Relaxed point defects in Sb2TeSe5 (Cmcm)

Each is one defect in a periodic cell, named by the atoms that it adds and removes. Nearby atoms may have rearranged, and its site needn't be the most stable one. Unless it was free, the lattice is the bulk crystal's, which may come from another functional.

One Sb vacancy (Sb11Se30Te6), relaxed in r2SCAN+D4:
47
Lattice="-8.5321 -6.8509 0 0 -13.7017 0 0 -27.4034 13.2261" pbc="T T T"
Se -5.61 -18.199 0.63
Se -2.922 -11.348 0.63
Se 0 -4.351 0.684
Sb -5.616 -11.081 0.826
Sb -2.916 -4.23 0.826
Se -6.305 -14.349 1.335
Se -2.227 -7.498 1.335
Se 0 -14.328 1.579
Te -6.155 -16.179 2.997
Se 0 -10.537 3.036
Te -2.377 -9.328 2.997
Se -5.705 -23.437 3.13
Se -2.827 -16.586 3.13
Te 0 -16.402 3.077
Se 0 -14.398 4.855
Se -6.224 -28.168 4.952
Se -2.308 -21.317 4.952
Se 0 -18.244 5.659
Se -2.799 -25.137 5.764
Se -5.733 -18.286 5.764
Sb -5.702 -25.107 5.952
Sb -2.83 -18.256 5.952
Sb 0 -25.52 6.333
Sb -5.809 -29.735 7.036
Sb -2.723 -22.885 7.036
Sb 0 -15.884 7.023
Se -2.839 -29.702 7.229
Se -5.693 -22.851 7.229
Se 0 -23.162 7.642
Se -5.798 -26.645 8.128
Se -2.734 -19.794 8.128
Se 0 -27.065 8.387
Se 0 -30.885 9.826
Te -5.823 -38.568 9.987
Te -2.709 -31.717 9.987
Se -5.677 -31.378 9.978
Se -2.855 -24.527 9.978
Te 0 -24.945 10.336
Se -5.888 -40.342 11.716
Se -2.644 -33.491 11.716
Se 0 -36.495 11.964
Sb -5.765 -43.589 12.216
Sb -2.767 -36.738 12.216
Se 0 -26.477 12.277
Se -5.646 -36.41 12.411
Se -2.886 -29.559 12.411
Sb 0 -29.4 12.537

One Te vacancy (Sb12Se30Te5), relaxed in r2SCAN+D4:
47
Lattice="-8.5321 -6.8509 0 0 -13.7017 0 0 -27.4034 13.2261" pbc="T T T"
Se 0 -4.632 0.587
Se -5.692 -18.259 0.788
Se -2.84 -11.408 0.788
Sb -5.714 -11.309 0.765
Sb -2.818 -4.459 0.765
Sb 0 -11.433 0.976
Se -5.759 -14.459 1.584
Se -2.773 -7.609 1.584
Se 0 -13.891 2.157
Se -5.657 -23.406 3.307
Se -2.875 -16.555 3.307
Te -5.431 -16.359 3.307
Se 0 -10.052 3.307
Te -3.101 -9.508 3.307
Se 0 -13.891 4.456
Se -5.759 -28.161 5.029
Se -2.773 -21.31 5.029
Sb 0 -25.134 5.637
Se -2.84 -25.11 5.825
Sb -5.714 -25.011 5.848
Se -5.692 -18.259 5.825
Sb -2.818 -18.16 5.848
Se 0 -18.334 6.026
Sb -5.764 -29.712 7.197
Sb -2.768 -22.861 7.197
Se -2.822 -29.71 7.3
Se -5.71 -22.86 7.3
Se 0 -22.968 7.418
Sb 0 -16.314 7.642
Se 0 -26.878 8.027
Se -5.481 -26.691 8.068
Se -3.051 -19.84 8.068
Te -3.222 -31.841 9.92
Se 0 -31.45 9.92
Se -5.759 -31.199 9.92
Te 0 -25.225 9.92
Te -5.31 -24.99 9.92
Se -2.773 -24.348 9.92
Se -5.481 -40.393 11.771
Se -3.051 -33.542 11.771
Se 0 -26.878 11.812
Sb 0 -30.015 12.197
Se 0 -36.669 12.422
Se -5.71 -36.561 12.539
Se -2.822 -29.71 12.539
Sb -5.764 -43.413 12.642
Sb -2.768 -36.563 12.642

One Te vacancy (Sb12Se30Te5), relaxed in r2SCAN+rVV10:
47
Lattice="-8.5281 -6.7376 0 0 -13.4752 0 0 -26.9505 13.2464" pbc="T T T"
Se 0 -4.547 0.64
Se -5.684 -18.014 0.783
Se -2.844 -11.276 0.783
Sb -5.714 -11.111 0.777
Sb -2.814 -4.373 0.777
Sb 0 -11.273 0.965
Se -5.81 -14.22 1.591
Se -2.718 -7.482 1.591
Se 0 -13.724 2.157
Se -5.643 -22.994 3.312
Se -2.885 -16.257 3.312
Te -5.458 -16.118 3.312
Se 0 -9.902 3.312
Te -3.071 -9.38 3.312
Se 0 -13.724 4.466
Se -5.81 -27.695 5.032
Se -2.718 -20.957 5.032
Sb 0 -24.748 5.658
Se -2.844 -24.752 5.84
Sb -5.714 -24.586 5.846
Se -5.684 -18.014 5.84
Sb -2.814 -17.848 5.846
Se 0 -18.022 5.983
Sb -5.759 -29.239 7.22
Sb -2.769 -22.501 7.22
Se -2.823 -29.162 7.302
Se -5.705 -22.424 7.302
Se 0 -22.551 7.447
Sb 0 -15.999 7.608
Se 0 -26.414 8.057
Se -5.54 -26.238 8.092
Se -2.989 -19.5 8.092
Te -3.156 -31.26 9.935
Se 0 -30.879 9.935
Se -5.738 -30.675 9.935
Te 0 -24.709 9.935
Te -5.372 -24.522 9.935
Se -2.791 -23.938 9.935
Se -5.54 -39.713 11.778
Se -2.989 -32.975 11.778
Se 0 -26.414 11.813
Sb 0 -29.475 12.261
Se 0 -36.027 12.422
Sb -5.759 -42.714 12.649
Sb -2.769 -35.977 12.649
Se -5.705 -35.899 12.568
Se -2.823 -29.162 12.568
